Relaxed surfaces of BaCuN (C2/c)

Miller indices refer to the conventional cell with roughly a = 14.5 Å, b = 5.6 Å, c = 9.5 Å, beta = 103.0°. A slab's termination, or an adsorbate's site, needn't be the most stable one. Unless it was free, the lattice is the bulk crystal's, which may come from another functional.

A (001) slab with Ba beyond the crystal's formula (Ba10Cu9N9), relaxed in r2SCAN:
28
Lattice="5.5744 0 0 -2.7872 7.2009 0 0 0 29.6875" pbc="T T F"
Ba 4.147 1.024 7.981
Ba -1.52 5.009 9.023
N 2.704 2.5 9.503
Cu 1.384 1.207 9.719
N 5.526 0.049 9.992
Cu 1.437 3.614 10.291
Cu 1.451 6.069 10.631
N 0.185 4.76 11.109
Ba 4.344 2.16 11.565
Ba -1.224 6.711 12.493
Ba 1.473 4.03 13.616
N 2.987 1.436 13.929
Cu 4.259 0.131 14.35
Cu 4.181 2.55 14.844
N 2.787 6.15 14.844
Cu -1.472 4.968 15.338
N -0.2 3.664 15.759
Ba 1.314 1.069 16.071
Ba 1.224 5.59 17.195
Ba 4.018 2.939 18.122
N 2.602 0.339 18.578
Cu -1.451 6.231 19.057
Cu 1.35 1.486 19.397
N 2.836 5.05 19.696
Cu 1.403 3.892 19.969
N 0.083 2.599 20.185
Ba 4.307 0.091 20.664
Ba -1.359 4.076 21.707

A (001) slab with Ba4 beyond the crystal's formula (Ba22Cu18N18), relaxed in r2SCAN:
58
Lattice="7.7215 0 0 -3.6972 10.3971 0 0 0 31.9252" pbc="T T F"
Ba -1.173 5.148 7.883
Ba -2.276 8.591 9.049
Ba 3.163 2.99 9.132
N -1.387 6.326 10.129
Ba 1.606 6.899 10.106
Ba 6.993 1.561 10.221
Cu 4.629 5.632 10.615
N 4.212 1.203 10.74
Cu 2.555 0.441 10.99
Cu -0.805 4.842 11.174
N 3.076 4.781 11.159
N -2.725 9.901 11.224
Cu 1.112 10.011 11.487
Cu 1.453 4.065 11.74
Cu 3.427 9.165 11.848
N -0.231 3.395 12.216
N 1.748 8.429 12.284
Ba -1.171 7.892 12.552
Ba 4.547 2.954 12.685
Ba 3.076 6.432 13.628
Ba 1.089 1.28 13.656
Ba -0.444 4.717 14.749
Ba 1.542 9.947 14.73
N -2.299 7.095 14.985
N 3.406 1.899 15.063
Cu -3.06 8.753 15.423
Cu 2.648 3.549 15.476
Cu -0.838 7.796 15.916
N 0 0 15.963
Cu 4.862 2.601 16.009
N 2.012 5.199 15.963
Cu 1.377 6.848 16.449
Cu 7.084 1.644 16.502
N 6.323 3.302 16.94
N 0.618 8.498 16.862
Ba 2.482 0.45 17.195
Ba 4.468 5.68 17.177
Ba 0.948 3.965 18.297
Ba 2.936 9.117 18.269
Ba -0.523 7.443 19.24
Ba 5.195 2.505 19.373
N 2.276 1.968 19.641
N 4.255 7.002 19.709
Cu 0.597 1.232 20.077
Cu 2.571 6.332 20.186
Cu 2.913 0.387 20.438
N 6.749 0.497 20.701
N 0.948 5.616 20.766
Cu 4.829 5.555 20.751
Cu 1.47 9.956 20.935
N -0.188 9.194 21.185
Cu -0.605 4.765 21.31
Ba -2.969 8.836 21.704
Ba 2.418 3.498 21.819
N 5.412 4.071 21.796
Ba 0.861 7.407 22.794
Ba 6.3 1.806 22.876
Ba 5.197 5.249 24.042

A (001) slab with Ba6N2 beyond the crystal's formula (Ba18Cu12N14), relaxed in r2SCAN:
44
Lattice="5.5744 0 0 0 14.4018 0 0 0 32.0789" pbc="T T F"
Ba 2.301 13.5 8.365
Ba 4.353 10.8 10.292
N 3.164 12.99 10.456
Ba 1.262 7.894 11.428
Ba 4.2 0.785 11.475
Ba 1.534 12.359 12.481
Ba 4.052 4.909 12.578
N 5.37 9.664 12.644
N 2.71 2.548 13.054
Cu 4.079 8.369 13.089
Cu 1.452 1.231 13.321
N 0.073 0.044 13.649
N 2.702 7.219 13.556
Cu 4.266 10.78 13.663
Cu 1.429 3.627 13.846
Cu 1.428 6.051 14.222
Cu 4.414 13.206 14.215
N 3.129 11.898 14.636
N 0.169 4.749 14.706
Ba 1.483 9.38 14.913
Ba 4.397 2.119 15.072
Ba 4.298 6.676 16.039
Ba 1.708 13.877 16.039
Ba 4.397 11.232 17.007
Ba 1.483 3.971 17.166
N 3.129 1.453 17.443
N 0.169 8.602 17.373
Cu 4.414 0.145 17.864
Cu 1.428 7.301 17.856
Cu 1.429 9.724 18.233
Cu 4.266 2.571 18.416
N 0.073 13.307 18.43
N 2.702 6.133 18.523
Cu 1.452 12.12 18.758
Cu 4.079 4.982 18.99
N 2.71 10.804 19.025
N 5.37 3.688 19.435
Ba 4.052 8.443 19.5
Ba 1.534 0.992 19.598
Ba 4.2 12.567 20.604
Ba 1.262 5.458 20.651
N 3.164 0.361 21.623
Ba 4.353 2.552 21.787
Ba 2.301 14.253 23.714
